Relaxed crystal structures

PbHfF6 (R-3), relaxed in r2SCAN:
{"group": "R-3", "cell": {"a": 6.168, "c": 15.487}, "sites": [["Hf", "3a", 0, 0, 0], ["Pb", "3b", 0, 0, 0.5], ["F", "18f", 0.2093, 0.2979, 0.0747]]}

LuGeF7 (P21), relaxed in r2SCAN:
{"group": "P2_1", "cell": {"a": 5.698, "b": 5.291, "c": 7.754, "beta": 101.49}, "sites": [["Lu", "2a", 0.8363, 0.25, 0.813], ["Ge", "2a", 0.6934, 0.2641, 0.2783], ["F", "2a", 0.6323, 0.2753, 0.0415], ["F", "2a", 0.7457, 0.256, 0.5133], ["F", "2a", 0.8755, 0.5464, 0.288], ["F", "2a", 0.9526, 0.0673, 0.2881], ["F", "2a", 0.4435, 0.4687, 0.2826], ["F", "2a", 0.4916, 0.9977, 0.2665], ["F", "2a", -0.0753, -0.0883, 0.9701]]}

LuF3 (Pm-3m), no spin, relaxed in r2SCAN:
{"group": "Pm-3m", "cell": {"a": 4.286}, "sites": [["Lu", "1a", 0, 0, 0], ["F", "3d", 0.5, 0, 0]]}

LuGeF7 (P21/c), relaxed in r2SCAN:
{"group": "P2_1/n", "cell": {"a": 10.598, "b": 5.29, "c": 8.537, "beta": 107.44}, "sites": [["Lu", "4e", 0.7639, 0.239, 0.5754], ["Ge", "4e", 0.4573, 0.258, 0.7313], ["F", "4e", 0.5481, 0.2616, 0.5845], ["F", "4e", 0.3628, 0.2715, 0.8743], ["F", "4e", 0.5405, 0.5455, 0.8222], ["F", "4e", 0.5793, 0.0649, 0.8722], ["F", "4e", 0.3307, 0.4484, 0.591], ["F", "4e", 0.367, 0.9801, 0.6394], ["F", "4e", 0.7262, 0.8969, 0.6917]]}

LuGeF7 (P21/c), relaxed in PBE0:
{"group": "P2_1/n", "cell": {"a": 10.647, "b": 5.346, "c": 8.561, "beta": 107.65}, "sites": [["Lu", "4e", 0.7642, 0.2388, 0.5753], ["Ge", "4e", 0.4568, 0.2585, 0.7313], ["F", "4e", 0.5475, 0.2612, 0.5865], ["F", "4e", 0.3621, 0.27, 0.8723], ["F", "4e", 0.5422, 0.538, 0.8262], ["F", "4e", 0.5757, 0.0613, 0.8695], ["F", "4e", 0.3333, 0.4541, 0.5923], ["F", "4e", 0.364, 0.9893, 0.6349], ["F", "4e", 0.728, 0.9074, 0.6978]]}

Lu3Ge2F17 (P-1), relaxed in r2SCAN:
{"group": "P-1", "cell": {"a": 14.232, "b": 5.453, "c": 7.961, "alpha": 89.7, "beta": 85, "gamma": 100.97}, "sites": [["Lu", "1a", 0, 0, 0], ["Lu", "1b", 0, 0, 0.5], ["Lu", "2i", 0.2338, 0.6093, 0.4628], ["Lu", "2i", 0.3677, 0.1763, 0.7603], ["Ge", "2i", 0.1915, 0.601, 0.9641], ["Ge", "2i", 0.4235, 0.2183, 0.2704], ["F", "2i", 0.1525, 0.5775, 0.7574], ["F", "2i", 0.2145, 0.6215, 0.1795], ["F", "2i", 0.2498, 0.9238, 0.9279], ["F", "2i", 0.2962, 0.4757, 0.9108], ["F", "2i", 0.0787, 0.7069, 0.0321], ["F", "2i", 0.1252, 0.283, 1.0186], ["F", "2i", 0.2709, 0.3038, 0.608], ["F", "2i", 0.122, 0.8237, 0.4521], ["F", "2i", 0.1059, 0.329, 0.4394], ["F", "2i", 0.0436, 1.0189, 0.746], ["F", "2i", 0.447, 0.2336, 0.4907], ["F", "2i", 0.4059, 0.2037, 0.0485], ["F", "2i", 0.3491, 0.4509, 0.3027], ["F", "2i", 0.3228, 0.9698, 0.3176], ["F", "2i", 0.5258, 0.4713, 0.2274], ["F", "2i", 0.5028, -0.0044, 0.2333], ["F", "2i", 0.3241, 0.8307, 0.6325]]}

PbBeF4 (Pnma), relaxed in r2SCAN:
{"group": "Pnma", "cell": {"a": 8.428, "b": 5.285, "c": 6.835}, "sites": [["Pb", "4c", 0.1938, 0.25, 0.1664], ["Be", "4c", 0.0584, 0.25, 0.6833], ["F", "4c", 0.8905, 0.25, 0.5979], ["F", "4c", 0.194, 0.25, 0.5318], ["F", "8d", 0.0795, 0.0103, 0.8127]]}

LuGeF7 (P212121), relaxed in r2SCAN:
{"group": "P2_12_12_1", "cell": {"a": 11.111, "b": 5.303, "c": 7.773}, "sites": [["Lu", "4a", 0.9201, 0.241, 0.0869], ["Ge", "4a", 0.8453, 0.2523, 0.5734], ["F", "4a", 0.8242, 0.27, 0.3459], ["F", "4a", 0.8562, 0.2429, 0.8039], ["F", "4a", 0.9374, 0.5348, 0.5668], ["F", "4a", 0.9782, 0.0593, 0.5553], ["F", "4a", 0.7104, 0.4419, 0.5898], ["F", "4a", 0.754, 0.9711, 0.5731], ["F", "4a", 0.9591, 0.9035, 0.2314]]}

LuGeF7 (P63/m), relaxed in r2SCAN:
{"group": "P6_3/m", "cell": {"a": 8.824, "c": 10.598}, "sites": [["Lu", "6h", 0.3211, 0.3904, 0.25], ["Ge", "4f", "1/3", "2/3", 0.5386], ["Ge", "2b", 0, 0, 0], ["F", "6h", 0.5353, 0.6587, 0.25], ["F", "12i", 0.3421, 0.5036, 0.4435], ["F", "12i", 0.5065, 0.6772, 0.634], ["F", "12i", 0.1421, 0.1781, 0.1043]]}
